Relaxed structures from a DFT study of interstitial H in amorphous Ga-Zn oxide (Ga:Zn = 1:2)

They can include metastable forms and reference structures, such as a clean host or a free molecule. Learned potentials proposed many of the starting structures, and made any amorphous part.

A periodic cell (Ga24HO84Zn48, charge +1), relaxed in r2SCAN:
157
Lattice="12.6194 0 0 0 12.6194 0 0 0 12.6194" pbc="T T T"
O 3.091 0.011 0.071
O 8.443 12.175 0.244
Ga 9.946 0.576 0.336
Zn 2.013 1.688 0.319
O 3.124 3.272 0.261
Zn 11.879 10.307 0.307
Zn 3.503 7.479 0.365
O 1.732 8.526 0.384
O 6.758 9.437 0.425
Ga 2.512 10.815 0.391
Zn 7.667 7.696 0.915
Zn 4.767 0.506 1.007
Zn 8.419 10.409 0.997
O 11.96 3.727 1.051
O 2.257 6.006 1.105
O 9.462 8.584 1.073
Ga 5.176 9.746 1.348
Ga 6.018 3.632 1.441
O 11.76 7.07 1.512
Ga 1.05 7.279 1.614
Ga 3.114 4.507 1.672
O 0.845 1.16 1.756
O 10.316 1.427 1.915
O 4.901 5.049 1.867
O 5.367 2.008 2.012
Ga 12.003 2.19 2.079
O 4.455 8.199 2.08
O 11.914 9.812 2.104
Zn 11.421 5.198 2.193
O 2.211 10.887 2.212
O 5.232 11.425 2.156
O 7.498 3.83 2.506
Ga 10.739 8.481 2.455
O 7.361 6.965 2.71
O 8.117 10.379 2.913
Zn 1.585 12.61 3.045
Zn 5.372 6.52 3.067
Zn 0.916 9.802 3.137
O 2.798 3.628 3.23
Zn 6.857 11.862 3.168
O 7.99 0.68 3.341
Ga 8.039 5.336 3.419
O 9.857 5.35 3.398
O 1.497 7.745 3.387
Zn 4.194 2.322 3.53
Ga 9.736 1.133 3.722
O 0.063 5.28 3.734
Zn 8.034 8.55 3.702
O 3.351 0.628 3.799
Zn 7.329 2.389 3.808
Zn 4.027 11.441 3.8
O 11.939 2.573 3.857
Zn 3.444 8.344 3.86
Zn 1.029 3.596 3.988
O 10.032 8.741 4.133
Zn 9.504 10.822 4.221
O 10.675 12.275 4.179
Zn 10.694 3.965 4.479
O 9.18 2.566 4.842
Ga 0.742 6.614 4.788
O 4.453 6.962 4.811
O 3.323 10.007 4.831
O 6.845 5.359 4.857
O 6.573 8.799 4.871
O 0.358 9.684 4.935
O 5.735 2.258 4.995
O 5.772 11.786 5.015
O 1.223 12.141 4.982
Zn 2.291 1.052 5.463
Zn 11.978 12.277 5.563
O 1.615 2.821 5.696
Zn 6.25 7.072 5.695
Zn 11.371 9.01 5.677
Ga 1.799 10.322 5.828
Ga 6.637 10.328 5.82
O 1.988 5.869 5.908
O 8.43 10.806 5.902
Ga 5.453 0.721 6.01
Zn 6.158 3.928 6.012
O 12.147 7.274 6.085
Zn 2.789 4.215 6.258
O 11.098 4.04 6.402
Zn 3.42 7.052 6.538
Zn 12.556 2.752 6.74
O 3.757 0.891 6.781
Zn 9.358 3.199 6.78
O 11.101 10.72 6.752
O 11.879 0.984 6.925
O 2.173 8.557 7.039
O 4.452 3.823 7.136
Zn 11.281 5.831 7.066
O 7.618 3.93 7.33
O 7.222 7.095 7.394
Ga 9.4 10.574 7.42
O 6.285 0.474 7.643
O 6.217 9.928 7.555
O 1.674 11.043 7.566
Ga 0.72 7.834 8.02
Zn 2.952 12.331 8.099
Ga 7.885 5.551 8.174
O 4.182 6.618 8.244
Zn 7.869 1.094 8.342
Zn 3.914 2.325 8.309
O 9.726 5.713 8.313
Zn 12.46 10.886 8.277
O 0.955 3.153 8.41
Ga 7.212 8.631 8.437
Zn 10.897 0.673 8.482
O 9.55 2.099 8.532
O 0.046 6.175 8.485
O 12.061 9.024 8.586
O 9.006 9.188 8.575
Zn 2.877 9.645 8.642
O 9.162 12.029 8.643
Zn 4.998 4.956 8.679
Zn 5.821 11.457 8.693
Ga 0.711 4.702 9.351
O 3.974 11.109 9.352
H 8.721 11.602 9.413
O 2.916 1.087 9.481
Zn 1.042 1.617 9.505
O 12.38 12.473 9.511
O 6.681 5.475 9.669
O 1.876 8.326 9.68
Zn 10.573 8.549 9.709
Zn 3.116 6.852 9.838
O 4.692 3.314 9.939
Ga 10.403 5.417 10.012
O 6.297 8.453 10.018
O 2.247 5.142 10.169
O 6.922 11.204 10.242
O 7.5 1.689 10.286
Ga 9.178 2.501 10.326
O 11.861 4.383 10.443
O 9.148 4.249 10.717
Ga 6.01 6.856 10.815
O 10.069 7.002 10.794
Zn 3.789 12.515 10.832
Ga 5.887 2.403 10.993
Zn 3.339 4.104 11.229
Zn 0.908 8.924 11.207
Zn 5.896 9.915 11.236
O 4.289 6.679 11.411
Ga 0.04 12.463 11.357
O 0.626 1.625 11.462
O 11.616 9.08 11.467
Zn 7.228 12.584 11.472
O 10.277 1.793 11.579
Zn 7.644 4.868 11.584
O 5.407 0.757 11.688
O 1.096 10.955 11.787
Zn 11.823 3.079 11.868
O 7.117 6.518 12.228
O 6.481 3.525 12.295
Zn 10.733 7.635 12.429
O 4.14 10.005 12.421
O 11.308 12.062 12.496

A periodic cell (Ga24HO84Zn48, charge +1), relaxed in HSE06:
157
Lattice="12.6194 0 0 0 12.6194 0 0 0 12.6194" pbc="T T T"
O 3.095 0.042 0.068
O 8.45 12.172 0.23
Ga 9.943 0.579 0.329
Zn 1.995 1.702 0.322
O 3.114 3.279 0.267
Zn 11.885 10.326 0.31
Zn 3.492 7.458 0.385
O 1.723 8.488 0.401
O 6.746 9.437 0.43
Ga 2.524 10.865 0.4
Zn 7.661 7.696 0.914
Zn 4.783 0.503 1.002
O 11.925 3.716 1.041
Zn 8.409 10.411 0.997
O 2.26 5.988 1.126
O 9.458 8.587 1.07
Ga 5.162 9.75 1.342
Ga 6.016 3.636 1.443
O 11.75 7.072 1.515
Ga 1.04 7.247 1.626
Ga 3.119 4.495 1.686
O 0.841 1.179 1.769
O 10.315 1.41 1.913
O 4.902 5.046 1.875
O 5.364 2.016 2.004
Ga 11.988 2.192 2.076
O 4.458 8.205 2.081
O 11.906 9.816 2.1
Zn 11.41 5.193 2.192
O 2.198 10.9 2.209
O 5.229 11.422 2.158
Ga 10.738 8.486 2.443
O 7.493 3.834 2.502
O 7.366 6.961 2.708
O 8.114 10.381 2.91
Zn 1.587 12.617 3.046
Zn 5.372 6.518 3.079
Zn 0.911 9.786 3.125
O 2.815 3.619 3.241
Zn 6.855 11.851 3.183
O 7.978 0.682 3.306
Ga 8.038 5.334 3.416
O 9.851 5.322 3.402
O 1.492 7.752 3.381
Zn 4.203 2.307 3.529
Ga 9.715 1.119 3.709
O 0.113 5.283 3.662
Zn 8.039 8.551 3.695
O 3.352 0.623 3.812
Zn 7.329 2.385 3.797
O 11.938 2.583 3.846
Zn 4.03 11.439 3.804
Zn 3.438 8.34 3.862
Zn 1.033 3.594 3.983
O 10.03 8.75 4.113
Zn 9.508 10.806 4.222
O 10.656 12.278 4.187
Zn 10.673 3.934 4.485
O 9.171 2.54 4.842
O 6.842 5.357 4.848
Ga 0.73 6.601 4.764
O 4.461 6.979 4.823
O 3.309 10.01 4.83
O 6.599 8.798 4.883
O 0.362 9.694 4.934
O 5.746 2.247 5
O 5.779 11.777 5.024
O 1.215 12.153 4.986
Zn 2.295 1.057 5.468
Zn 11.965 12.289 5.561
O 1.609 2.822 5.7
Zn 6.265 7.072 5.693
Zn 11.389 8.991 5.669
Ga 6.65 10.324 5.825
Ga 1.789 10.353 5.813
O 1.994 5.87 5.867
O 8.434 10.809 5.908
Ga 5.458 0.713 6.011
Zn 6.162 3.923 6.009
O 12.071 7.222 5.975
Zn 2.789 4.22 6.233
O 11.09 4.036 6.402
Zn 3.398 7.051 6.544
O 3.766 0.888 6.78
Zn 12.553 2.755 6.751
Zn 9.358 3.193 6.785
O 11.102 10.708 6.755
O 11.883 0.982 6.937
O 4.448 3.825 7.13
Zn 11.277 5.84 7.054
O 2.166 8.548 7.072
O 7.622 3.94 7.324
O 7.226 7.09 7.402
Ga 9.406 10.57 7.417
O 6.287 0.462 7.639
O 6.23 9.919 7.553
O 1.689 11.043 7.558
Ga 0.769 7.854 8.125
Zn 2.967 12.33 8.099
Ga 7.89 5.55 8.174
Zn 3.918 2.324 8.304
O 9.727 5.713 8.318
O 4.16 6.603 8.253
Zn 12.472 10.886 8.264
Zn 7.866 1.07 8.358
O 0.94 3.164 8.429
Ga 7.222 8.626 8.434
Zn 10.893 0.665 8.484
O 9.541 2.087 8.536
O 0.078 6.183 8.451
O 12.072 9.025 8.594
O 9.009 9.19 8.57
Zn 2.894 9.649 8.636
O 9.159 12.014 8.645
Zn 5 4.952 8.673
Zn 5.832 11.441 8.693
O 3.983 11.117 9.348
Ga 0.705 4.717 9.355
H 8.714 11.584 9.405
O 2.914 1.089 9.474
Zn 1.044 1.622 9.511
O 12.379 12.468 9.514
O 6.68 5.475 9.662
O 1.898 8.341 9.717
Zn 10.577 8.563 9.717
O 4.686 3.31 9.946
Zn 3.125 6.841 9.862
Ga 10.39 5.421 10.015
O 6.306 8.449 10.011
O 2.218 5.154 10.208
O 6.935 11.206 10.243
O 7.493 1.7 10.286
Ga 9.171 2.503 10.32
O 11.853 4.404 10.439
O 9.143 4.248 10.711
Ga 6.021 6.856 10.81
O 10.092 7.006 10.791
Zn 3.793 12.531 10.828
Ga 5.885 2.407 10.998
Zn 3.332 4.101 11.229
Zn 5.928 9.904 11.239
Zn 0.923 8.928 11.254
O 4.309 6.697 11.422
Ga 0.036 12.465 11.352
O 0.615 1.625 11.46
O 11.624 9.091 11.474
Zn 7.236 12.593 11.462
O 10.261 1.798 11.576
Zn 7.641 4.861 11.589
O 5.415 0.76 11.685
O 1.099 10.971 11.811
Zn 11.808 3.088 11.856
O 7.151 6.531 12.2
O 6.471 3.529 12.296
Zn 10.737 7.65 12.428
O 4.133 10.042 12.428
O 11.303 12.072 12.483

A periodic cell (Ga24HO84Zn48, charge +1), relaxed in r2SCAN:
157
Lattice="12.6194 0 0 0 12.6194 0 0 0 12.6194" pbc="T T T"
O 3.123 0.065 0.071
O 3.157 3.305 0.229
O 8.443 12.152 0.188
Ga 9.949 0.551 0.3
Zn 2.025 1.742 0.278
Zn 11.96 10.321 0.34
Zn 3.514 7.38 0.419
O 6.745 9.427 0.405
Ga 2.549 10.899 0.417
O 1.791 8.474 0.458
Zn 7.668 7.707 0.903
Zn 4.839 0.504 0.965
Zn 8.399 10.415 0.991
O 11.938 3.73 1.059
O 9.471 8.588 1.087
O 2.239 5.958 1.153
Ga 6.034 3.618 1.423
Ga 5.181 9.72 1.359
O 11.765 7.066 1.583
O 0.868 1.192 1.733
Ga 3.128 4.468 1.685
Ga 1.056 7.25 1.668
O 10.337 1.364 1.905
O 4.914 5.035 1.853
O 5.38 2.002 2.006
Ga 11.999 2.18 2.064
O 4.479 8.161 2.084
O 11.929 9.82 2.135
O 5.23 11.412 2.142
Zn 11.43 5.185 2.229
O 2.219 10.913 2.228
O 7.521 3.818 2.48
Ga 10.737 8.507 2.483
O 7.379 6.959 2.688
O 8.106 10.377 2.91
Zn 1.592 0.032 3.035
Zn 5.392 6.464 3.092
O 2.814 3.612 3.249
Zn 0.937 9.806 3.157
Zn 6.843 11.861 3.169
O 7.977 0.683 3.3
Ga 8.049 5.329 3.389
O 9.863 5.339 3.425
O 1.514 7.74 3.429
Zn 4.214 2.308 3.534
Ga 9.72 1.113 3.703
Zn 8.012 8.549 3.69
O 3.348 0.638 3.812
Zn 7.327 2.388 3.801
O 11.937 2.562 3.846
O 0.086 5.276 3.761
Zn 4.006 11.451 3.772
Zn 3.468 8.333 3.861
Zn 1.033 3.576 3.983
O 10.008 8.732 4.154
O 10.615 12.257 4.241
Zn 9.444 10.803 4.282
Zn 10.678 3.93 4.487
O 9.173 2.545 4.839
O 6.786 5.36 4.777
Ga 0.767 6.604 4.816
O 4.424 6.925 4.814
O 6.51 8.789 4.817
O 3.327 10.004 4.812
O 5.744 2.258 4.998
O 0.345 9.685 4.951
O 5.749 11.805 4.992
O 1.228 12.13 4.955
Zn 2.283 1.043 5.48
Zn 11.986 12.259 5.544
O 1.61 2.816 5.694
Zn 6.234 7.058 5.652
Zn 11.347 9.005 5.682
Ga 1.807 10.324 5.813
Ga 6.525 10.305 5.794
O 8.328 10.725 5.933
Ga 5.451 0.726 6.026
Zn 6.137 3.944 5.991
O 1.969 5.87 5.994
O 12.181 7.285 6.132
Zn 2.767 4.2 6.286
O 11.084 4.041 6.403
Zn 3.441 7.043 6.554
Zn 12.545 2.761 6.737
O 11.027 10.663 6.745
O 3.755 0.894 6.794
Zn 9.321 3.203 6.786
O 12.046 0.936 6.938
O 2.193 8.555 7.027
O 4.448 3.826 7.133
Zn 11.293 5.813 7.086
O 7.615 4.04 7.266
O 7.217 7.147 7.349
O 5.897 9.905 7.475
Ga 9.326 10.756 7.452
O 1.663 11.036 7.548
O 6.298 0.469 7.648
Ga 0.712 7.817 7.921
Zn 2.894 12.357 8.108
Ga 7.897 5.612 8.164
O 4.263 6.643 8.242
Zn 12.424 10.932 8.234
Zn 3.918 2.342 8.332
O 9.731 5.796 8.335
Zn 10.885 0.659 8.377
Zn 7.969 0.905 8.37
O 0.925 3.179 8.403
Ga 6.837 8.607 8.381
O 9.588 2.187 8.5
O 0.019 6.207 8.538
O 12.076 9.036 8.541
Zn 2.864 9.665 8.635
O 9.315 12.158 8.584
Zn 5.026 4.94 8.667
O 8.566 9.471 8.724
Zn 5.747 11.483 8.66
Ga 0.719 4.713 9.368
H 8.244 10.108 9.421
O 3.926 11.141 9.378
O 2.895 1.122 9.475
Zn 1 1.62 9.472
O 12.434 12.479 9.499
O 6.702 5.51 9.652
O 1.908 8.335 9.684
Zn 3.126 6.854 9.796
O 4.744 3.321 9.938
Zn 10.981 8.377 9.866
Ga 10.402 5.405 10.021
O 6.032 8.424 10.011
O 2.297 5.129 10.101
O 6.857 11.077 10.184
O 7.539 1.652 10.266
Ga 9.207 2.489 10.286
O 11.876 4.408 10.473
O 9.15 4.242 10.708
Ga 5.969 6.814 10.837
O 10.124 6.998 10.839
Zn 3.782 12.575 10.819
Ga 5.929 2.366 10.969
Zn 5.744 9.928 11.235
Zn 3.484 4.291 11.274
Zn 1.077 8.901 11.294
Ga 0.05 12.462 11.338
Zn 7.311 12.5 11.322
O 4.258 6.485 11.448
O 0.622 1.63 11.456
O 5.462 0.707 11.646
O 10.278 1.804 11.583
Zn 7.649 4.859 11.575
O 11.776 8.979 11.584
O 1.12 10.962 11.835
Zn 11.823 3.073 11.871
O 7.14 6.53 12.199
O 6.483 3.517 12.273
O 4.121 10.008 12.446
Zn 10.758 7.595 12.514
O 11.31 12.03 12.46

A periodic cell (Ga24HO84Zn48, charge +1), relaxed in HSE06:
157
Lattice="12.6194 0 0 0 12.6194 0 0 0 12.6194" pbc="T T T"
O 3.125 0.085 0.063
O 3.143 3.314 0.235
O 8.457 12.145 0.175
Ga 9.951 0.552 0.295
Zn 2.011 1.75 0.28
Zn 11.972 10.336 0.336
Zn 3.506 7.358 0.43
O 6.736 9.426 0.413
Ga 2.556 10.932 0.415
O 1.785 8.443 0.46
Zn 7.662 7.702 0.896
Zn 4.85 0.499 0.959
Zn 8.395 10.412 0.988
O 11.915 3.725 1.062
O 9.469 8.583 1.087
O 2.238 5.946 1.177
Ga 6.029 3.62 1.424
Ga 5.168 9.723 1.354
O 11.763 7.067 1.585
O 0.867 1.209 1.746
Ga 3.13 4.459 1.697
Ga 1.051 7.235 1.675
O 10.341 1.353 1.902
O 4.912 5.031 1.86
O 5.369 2.01 1.996
Ga 11.991 2.183 2.066
O 4.48 8.166 2.08
O 11.925 9.818 2.126
O 5.23 11.408 2.144
Zn 11.428 5.186 2.239
O 2.208 10.923 2.214
O 7.511 3.821 2.478
Ga 10.74 8.509 2.472
O 7.384 6.955 2.684
O 8.114 10.376 2.908
Zn 1.597 0.035 3.032
Zn 5.394 6.462 3.101
Zn 0.934 9.8 3.144
Zn 6.846 11.846 3.181
O 7.968 0.683 3.264
O 2.823 3.612 3.261
Ga 8.046 5.326 3.385
O 9.854 5.316 3.427
O 1.511 7.746 3.425
Zn 4.218 2.299 3.532
Ga 9.702 1.098 3.687
O 0.104 5.294 3.745
Zn 8.021 8.547 3.68
O 3.349 0.635 3.821
Zn 7.328 2.381 3.791
O 11.942 2.579 3.837
Zn 4.014 11.453 3.777
Zn 3.468 8.331 3.86
Zn 1.034 3.589 3.991
O 10.019 8.729 4.141
O 10.603 12.259 4.237
Zn 9.452 10.791 4.285
Zn 10.658 3.904 4.49
O 9.166 2.519 4.835
O 6.788 5.36 4.772
Ga 0.773 6.609 4.814
O 4.44 6.945 4.824
O 6.543 8.788 4.831
O 3.311 10.008 4.801
O 0.348 9.694 4.944
O 5.755 2.246 5.002
O 5.759 11.796 5.001
O 1.222 12.141 4.954
Zn 2.287 1.048 5.481
Zn 11.978 12.277 5.536
O 1.606 2.818 5.703
Zn 6.256 7.059 5.653
Zn 11.359 9.001 5.674
Ga 1.799 10.342 5.8
Ga 6.544 10.301 5.801
O 8.337 10.733 5.938
Ga 5.458 0.718 6.028
Zn 6.143 3.937 5.989
O 1.985 5.873 5.968
O 12.185 7.28 6.125
Zn 2.773 4.202 6.271
O 11.074 4.044 6.4
Zn 3.436 7.051 6.561
Zn 12.539 2.761 6.747
O 11.027 10.655 6.748
O 3.764 0.887 6.79
Zn 9.322 3.2 6.791
O 12.021 0.941 6.937
O 2.183 8.552 7.032
O 4.449 3.821 7.129
Zn 11.289 5.814 7.089
O 7.62 4.049 7.26
O 7.223 7.144 7.364
O 5.918 9.896 7.475
Ga 9.334 10.757 7.451
O 1.67 11.038 7.537
O 6.299 0.459 7.647
Ga 0.707 7.819 7.919
Zn 2.909 12.351 8.105
Ga 7.899 5.609 8.168
Zn 12.433 10.929 8.225
Zn 3.936 2.331 8.329
O 9.728 5.794 8.345
O 4.249 6.629 8.25
Zn 10.879 0.659 8.388
Zn 7.966 0.896 8.381
O 0.887 3.183 8.424
Ga 6.853 8.605 8.388
O 9.576 2.183 8.507
O 0.03 6.205 8.524
O 12.08 9.035 8.541
Zn 2.85 9.664 8.633
O 9.313 12.153 8.58
Zn 5.023 4.931 8.665
O 8.569 9.483 8.729
Zn 5.753 11.465 8.662
Ga 0.707 4.72 9.379
H 8.239 10.122 9.415
O 3.928 11.144 9.37
O 2.894 1.121 9.466
Zn 1.007 1.627 9.484
O 12.432 12.477 9.498
O 6.699 5.504 9.646
O 1.91 8.338 9.692
Zn 3.113 6.844 9.801
O 4.745 3.311 9.945
Zn 10.978 8.403 9.877
Ga 10.391 5.414 10.03
O 6.039 8.413 10.008
O 2.279 5.125 10.118
O 6.866 11.07 10.186
O 7.536 1.657 10.271
Ga 9.2 2.494 10.287
O 11.868 4.433 10.486
O 9.146 4.243 10.709
Ga 5.966 6.804 10.826
O 10.133 7.006 10.84
Zn 3.786 12.582 10.812
Ga 5.931 2.365 10.976
Zn 5.766 9.909 11.241
Zn 3.482 4.293 11.277
Zn 1.086 8.9 11.309
Ga 0.047 12.464 11.33
Zn 7.318 12.5 11.316
O 4.262 6.482 11.447
O 0.61 1.629 11.458
O 5.469 0.705 11.642
O 10.265 1.811 11.585
Zn 7.645 4.855 11.582
O 11.782 8.988 11.587
O 1.123 10.974 11.842
Zn 11.809 3.084 11.871
O 7.147 6.537 12.178
O 6.477 3.517 12.276
O 4.121 10.036 12.447
O 11.31 12.038 12.449
Zn 10.764 7.607 12.513

A periodic cell (Ga24HO84Zn48, charge +1), relaxed in r2SCAN:
157
Lattice="12.6194 0 0 0 12.6194 0 0 0 12.6194" pbc="T T T"
O 3.105 0.015 0.091
O 8.475 12.137 0.224
Ga 9.95 0.591 0.315
Zn 1.991 1.687 0.326
O 3.15 3.233 0.252
Zn 11.891 10.323 0.305
Zn 3.483 7.456 0.395
O 1.698 8.491 0.398
Ga 2.471 10.851 0.395
O 6.855 9.418 0.462
Zn 4.797 0.527 1.016
Zn 7.803 7.58 0.97
O 11.969 3.715 1.064
O 2.259 5.976 1.104
O 9.498 8.586 1.089
Zn 8.596 10.433 1.066
Ga 5.148 9.743 1.288
Ga 6.043 3.636 1.434
O 11.76 7.053 1.536
Ga 3.133 4.483 1.648
Ga 1.052 7.238 1.634
O 0.834 1.138 1.756
O 10.309 1.412 1.921
O 4.915 5.045 1.867
O 5.397 2.019 2.033
Ga 11.997 2.174 2.089
O 4.494 8.204 2.057
O 11.91 9.823 2.105
O 5.258 11.392 2.121
Zn 11.428 5.172 2.22
O 2.225 10.876 2.214
O 7.516 3.835 2.511
Ga 10.77 8.472 2.484
O 7.397 6.961 2.74
O 8.145 10.362 2.934
Zn 1.595 12.603 3.041
Zn 0.926 9.775 3.116
O 2.795 3.604 3.196
Zn 5.403 6.423 3.164
Zn 6.87 11.828 3.172
O 7.971 0.673 3.316
Ga 8.054 5.325 3.446
O 9.868 5.342 3.434
O 1.529 7.731 3.39
Zn 4.19 2.32 3.532
Ga 9.71 1.12 3.72
O 0.091 5.3 3.728
O 3.368 0.612 3.791
Zn 7.308 2.378 3.793
Zn 3.481 8.347 3.839
Zn 8.052 8.54 3.755
Zn 4.05 11.432 3.794
O 11.952 2.58 3.861
Zn 1.043 3.613 3.987
O 10.044 8.716 4.152
O 10.657 12.279 4.211
Zn 9.514 10.8 4.3
Zn 10.674 3.924 4.493
O 9.16 2.552 4.85
O 6.758 5.397 4.804
Ga 0.762 6.619 4.805
O 4.44 6.971 4.835
O 3.335 10.002 4.824
O 6.551 8.81 4.868
O 0.355 9.645 4.91
O 5.724 2.273 4.992
O 5.797 11.791 5.018
O 1.226 12.114 4.958
Zn 2.284 1.029 5.463
Zn 11.981 12.273 5.572
O 1.63 2.805 5.676
Zn 6.222 7.11 5.747
Zn 11.371 9.01 5.715
Ga 1.787 10.321 5.784
Ga 6.647 10.324 5.838
O 1.979 5.83 5.927
Ga 5.462 0.731 6.001
Zn 6.136 3.954 6.003
O 8.438 10.751 5.95
O 12.164 7.271 6.116
Zn 2.761 4.178 6.342
O 11.088 4.032 6.405
Zn 3.401 7.019 6.554
Zn 12.565 2.78 6.729
O 11.105 10.7 6.739
O 3.759 0.836 6.773
Zn 9.317 3.223 6.809
O 12.083 0.958 6.958
O 2.137 8.516 7.012
Zn 11.278 5.816 7.074
O 4.461 3.808 7.151
O 7.607 4.06 7.279
O 7.194 7.185 7.432
Ga 9.407 10.667 7.518
O 1.664 11.016 7.534
O 6.179 9.989 7.578
O 6.265 0.612 7.671
Ga 0.669 7.809 7.989
Zn 2.905 12.308 8.101
Ga 7.887 5.637 8.176
Zn 10.874 0.641 8.346
Zn 4.03 2.259 8.291
O 9.728 5.775 8.323
O 4.172 6.592 8.258
Zn 12.436 10.888 8.277
Zn 7.987 0.894 8.386
O 0.99 3.168 8.393
O 9.587 2.184 8.505
O 0.039 6.15 8.5
Ga 7.195 8.722 8.497
O 12.052 9.019 8.604
O 8.989 9.218 8.621
Zn 2.786 9.604 8.575
Zn 5.839 11.587 8.632
O 9.312 12.145 8.565
Zn 5.018 4.94 8.69
Zn 1.006 1.579 9.422
Ga 0.719 4.687 9.369
O 3.91 11.02 9.384
O 2.932 1.077 9.451
O 12.438 12.479 9.492
O 6.681 5.53 9.678
O 1.859 8.294 9.681
Zn 10.541 8.574 9.731
Zn 3.092 6.818 9.849
O 4.758 3.268 9.93
Ga 10.408 5.422 10.014
O 6.23 8.531 10.072
O 2.261 5.099 10.201
O 7.558 1.623 10.31
Ga 9.213 2.495 10.291
O 6.544 11.174 10.336
O 11.864 4.386 10.454
O 9.139 4.251 10.687
Zn 5.061 9.998 10.711
Ga 5.993 6.898 10.82
O 10.079 6.997 10.825
Zn 3.799 0.056 10.858
Ga 5.982 2.392 11
Zn 3.344 3.971 11.174
Zn 0.902 8.902 11.209
Ga 0.035 12.475 11.331
O 0.653 1.633 11.434
O 4.282 6.761 11.414
Zn 7.253 12.478 11.429
O 11.614 9.087 11.477
O 10.29 1.824 11.591
Zn 7.654 4.91 11.552
O 5.43 0.795 11.732
O 1.081 10.953 11.791
Zn 11.845 3.075 11.871
H 6.839 9.405 12.106
O 7.141 6.572 12.208
O 6.509 3.563 12.289
Zn 10.799 7.615 12.44
O 4.062 9.967 12.407
O 11.33 12.086 12.507

A periodic cell (Ga24HO84Zn48, charge +1), relaxed in HSE06:
157
Lattice="12.6194 0 0 0 12.6194 0 0 0 12.6194" pbc="T T T"
O 3.107 0.044 0.085
O 8.487 12.131 0.21
Ga 9.952 0.589 0.311
Zn 1.975 1.699 0.328
O 3.136 3.244 0.257
Zn 11.907 10.334 0.298
Zn 3.474 7.438 0.41
O 1.689 8.457 0.402
Ga 2.478 10.894 0.394
O 6.84 9.418 0.461
Zn 4.812 0.525 1.011
Zn 7.787 7.581 0.968
O 11.942 3.71 1.064
O 2.26 5.964 1.129
O 9.491 8.582 1.086
Zn 8.584 10.43 1.063
Ga 5.132 9.751 1.281
Ga 6.042 3.638 1.435
O 11.754 7.054 1.539
Ga 1.044 7.218 1.643
Ga 3.136 4.475 1.662
O 0.832 1.157 1.768
O 10.313 1.398 1.92
O 4.915 5.039 1.877
O 5.39 2.027 2.025
O 4.489 8.218 2.05
Ga 11.987 2.178 2.089
O 11.904 9.822 2.093
O 5.256 11.392 2.121
Zn 11.424 5.173 2.229
O 2.21 10.89 2.201
O 7.51 3.836 2.511
Ga 10.769 8.475 2.47
O 7.405 6.954 2.739
O 8.15 10.361 2.932
Zn 1.597 12.61 3.041
Zn 0.921 9.767 3.1
O 2.809 3.605 3.211
Zn 5.409 6.395 3.194
Zn 6.871 11.814 3.183
O 7.962 0.672 3.282
Ga 8.055 5.321 3.442
O 9.862 5.316 3.443
O 1.525 7.74 3.387
Zn 4.196 2.311 3.53
Ga 9.692 1.103 3.706
O 0.118 5.317 3.7
Zn 8.06 8.537 3.745
O 3.367 0.612 3.802
Zn 7.309 2.37 3.785
Zn 3.485 8.347 3.834
Zn 4.055 11.437 3.798
O 11.958 2.598 3.851
Zn 1.047 3.624 3.993
O 10.052 8.715 4.138
O 10.643 12.28 4.21
Zn 9.521 10.787 4.303
Zn 10.656 3.894 4.501
O 9.153 2.525 4.848
O 6.754 5.394 4.794
Ga 0.767 6.621 4.799
O 4.453 6.989 4.846
O 3.321 10.009 4.811
O 6.581 8.809 4.88
O 0.357 9.662 4.9
O 5.737 2.261 4.999
O 5.807 11.784 5.025
O 1.221 12.13 4.959
Zn 2.29 1.035 5.469
Zn 11.971 12.283 5.568
O 1.626 2.807 5.686
Zn 6.242 7.113 5.749
Zn 11.387 9.001 5.706
Ga 1.781 10.346 5.766
Ga 6.664 10.321 5.842
O 1.997 5.832 5.898
Ga 5.471 0.723 6.005
Zn 6.14 3.946 6.003
O 8.445 10.756 5.953
O 12.162 7.26 6.096
Zn 2.766 4.181 6.326
O 11.081 4.033 6.406
Zn 3.392 7.024 6.56
Zn 12.562 2.777 6.742
O 11.105 10.692 6.739
O 3.771 0.829 6.774
Zn 9.321 3.222 6.819
O 12.057 0.961 6.957
O 2.126 8.509 7.017
Zn 11.278 5.817 7.074
O 4.461 3.804 7.151
O 7.611 4.07 7.272
O 7.201 7.18 7.444
Ga 9.413 10.666 7.517
O 1.676 11.017 7.521
O 6.194 9.979 7.574
O 6.273 0.59 7.669
Ga 0.676 7.812 8.006
Zn 2.926 12.297 8.102
Ga 7.89 5.635 8.18
Zn 4.036 2.255 8.291
O 9.727 5.767 8.331
O 4.16 6.58 8.264
Zn 12.447 10.886 8.262
Zn 10.868 0.637 8.358
Zn 7.988 0.887 8.396
O 0.965 3.171 8.415
O 9.576 2.179 8.515
O 0.056 6.147 8.483
Ga 7.205 8.718 8.499
O 12.056 9.019 8.601
O 8.99 9.223 8.619
Zn 2.777 9.601 8.565
Zn 5.85 11.564 8.633
O 9.31 12.137 8.564
Zn 5.017 4.936 8.689
O 2.933 1.072 9.445
Zn 1.012 1.581 9.434
Ga 0.711 4.694 9.379
O 3.915 11.013 9.376
O 12.44 12.477 9.491
O 6.677 5.532 9.675
O 1.861 8.298 9.686
Zn 10.547 8.584 9.735
O 4.755 3.262 9.94
Zn 3.087 6.812 9.858
Ga 10.397 5.426 10.022
O 6.231 8.529 10.064
O 2.245 5.099 10.219
O 7.553 1.631 10.314
Ga 9.205 2.499 10.295
O 6.538 11.171 10.347
O 11.858 4.407 10.463
O 9.136 4.25 10.692
Zn 5.057 9.991 10.707
Ga 5.995 6.903 10.815
O 10.092 7.002 10.822
Zn 3.807 0.066 10.856
Ga 5.981 2.393 11.007
Zn 3.344 3.975 11.179
Zn 0.915 8.893 11.229
Ga 0.032 12.477 11.324
O 0.642 1.631 11.435
O 4.289 6.782 11.415
Zn 7.26 12.479 11.421
O 11.624 9.09 11.479
O 10.277 1.828 11.593
Zn 7.645 4.908 11.551
O 5.437 0.797 11.73
O 1.084 10.965 11.802
Zn 11.829 3.085 11.869
H 6.835 9.416 12.11
O 7.155 6.582 12.187
O 6.501 3.566 12.291
Zn 10.798 7.629 12.438
O 4.056 10.003 12.406
O 11.329 12.09 12.494
